Relaxed structures from a DFT study of the aqueous cleavage of the Si-O bond of Si(OSiH3)2(CH3)-OSiH3 (a cluster model of a low-k organosilicate) by HF with H3O⁺; 3 further explicit waters, its parts already together

They can include metastable forms and fragments. Learned potentials proposed many of the starting structures.

The reactants' complex (1 C, 1 F, 22 H, 7 O and 4 Si atoms, charge +1, singlet), relaxed in B3LYP-D4 in a continuum of water:
35
pbc="F F F"
C 1.815 -0.926 0.497
Si -0.006 -0.999 0.662
O -0.56 -2.337 1.396
Si -0.562 -3.938 1.776
O -0.718 -0.87 -0.816
Si -2.27 -1.044 -1.401
O -0.576 0.264 1.575
Si -1.506 0.313 2.968
F 2.459 2.924 0.204
O -0.88 2.739 -1.845
O 2.994 1.773 -1.79
O -0.056 2.685 0.513
O 0.722 0.7 -2.677
H 2.127 0.044 0.082
H 2.175 -1.724 -0.17
H 2.29 -1.051 1.483
H -1.253 -4.694 0.705
H -1.283 -4.104 3.058
H 0.833 -4.42 1.911
H -3.191 -0.195 -0.611
H -2.246 -0.611 -2.814
H -2.677 -2.464 -1.298
H -0.802 -0.401 4.056
H -1.668 1.744 3.3
H -2.82 -0.315 2.709
H 0.946 2.783 0.438
H -0.371 2.015 -2.291
H 2.172 1.32 -2.137
H -0.449 2.7 -0.471
H 2.718 2.385 -0.701
H 3.64 1.069 -1.615
H -1.817 2.507 -1.937
H -0.245 1.791 0.915
H 0.725 0.333 -3.575
H 0.34 0.006 -2.1

The products' complex (1 C, 1 F, 22 H, 7 O and 4 Si atoms, charge +1, singlet), relaxed in B3LYP-D4 in a continuum of water:
35
pbc="F F F"
C -0.192 -0.36 2.564
Si 0.867 0.778 1.606
O -0.021 1.843 0.738
Si 0.118 3.298 -0.07
O 1.913 -0.023 0.645
Si 3.375 0.114 -0.143
O -0.48 -0.818 -1.931
Si 0.286 0.29 -2.902
F 1.783 1.682 2.593
O -2.693 -0.968 -0.61
O 0.684 -2.53 -0.241
O -1.878 -3.008 0.7
O -2.817 1.077 0.929
H -0.843 -0.934 1.889
H 0.428 -1.066 3.138
H -0.827 0.205 3.264
H -0.28 4.385 0.852
H -0.799 3.244 -1.227
H 1.518 3.485 -0.51
H 4.446 -0.37 0.757
H 3.611 1.528 -0.509
H 3.297 -0.734 -1.352
H 1.112 -0.398 -3.922
H 1.16 1.183 -2.104
H -0.788 1.079 -3.541
H -1.875 -0.82 -1.194
H -2.773 -0.153 0.011
H 0.038 -1.482 -1.397
H 1.296 -3.219 -0.546
H -2.224 -3.846 0.353
H 1.223 -1.905 0.278
H -2.451 -1.796 -0.043
H -0.929 -2.979 0.435
H -3.377 1.782 0.566
H -1.908 1.436 0.923

An intermediate (1 C, 1 F, 22 H, 7 O and 4 Si atoms, charge +1, singlet), relaxed in B3LYP-D4 in a continuum of water:
35
pbc="F F F"
C -0.348 1.687 0.904
Si 0.336 0.595 -0.44
O 0.944 1.182 -1.865
Si 2.387 1.668 -2.489
O 0.559 -1.043 -0.121
Si 0.283 -2.381 -1.062
O -1.244 0.274 -1.245
Si -1.702 0.729 -2.771
F 2.04 0.868 0.292
O 0.622 -1.443 2.579
O 2.5 0.249 2.633
O -2.093 -0.812 2.66
O -2.954 -0.7 0.301
H -0.046 1.319 1.895
H 0.075 2.699 0.794
H -1.443 1.763 0.875
H 2.899 2.875 -1.796
H 3.397 0.585 -2.413
H 2.143 1.999 -3.914
H 0.625 -2.092 -2.474
H -1.131 -2.814 -0.97
H 1.156 -3.457 -0.538
H -1.602 2.195 -2.965
H -3.127 0.331 -2.899
H -0.923 0.031 -3.82
H 1.758 -0.462 2.779
H 0.625 -1.449 1.588
H -1.131 -1.025 2.709
H 0.837 -2.348 2.86
H 2.355 0.572 1.659
H 2.333 1 3.232
H -2.19 0.053 3.089
H -2.57 -0.743 1.28
H -2.236 -0.289 -0.36
H -3.134 -1.613 0.012

An intermediate (1 C, 1 F, 22 H, 7 O and 4 Si atoms, charge +1, singlet), relaxed in B3LYP-D4 in a continuum of water:
35
pbc="F F F"
C -1.592 -0.476 0.967
Si -0.354 0.698 0.249
O -0.71 2.26 -0.139
Si -0.563 3.775 0.497
O 1.064 0.087 -0.381
Si 2.625 0.655 -0.389
O -1.181 0.34 -1.564
Si -1.602 1.542 -2.662
F 0.397 1.144 1.744
O 1.37 -0.962 3.16
O 0.614 -3.023 1.966
O 0.853 -2.659 -0.546
O -1.257 -2.139 -2.295
H -1.415 -0.657 2.036
H -2.603 -0.058 0.843
H -1.569 -1.438 0.435
H -1.303 3.873 1.778
H -1.148 4.711 -0.489
H 0.862 4.114 0.72
H 3.316 0.286 0.869
H 2.619 2.127 -0.545
H 3.309 0.017 -1.536
H -2.033 0.813 -3.879
H -0.435 2.39 -2.981
H -2.725 2.35 -2.146
H 1.058 -0.147 2.706
H 2.339 -0.905 3.163
H -1.239 -0.633 -1.863
H 0.931 -2.136 2.454
H -0.331 -3.155 2.163
H 0.709 -2.907 0.942
H 1.026 -1.689 -0.596
H 1.634 -3.095 -0.923
H -2.092 -2.568 -2.049
H -0.575 -2.536 -1.709
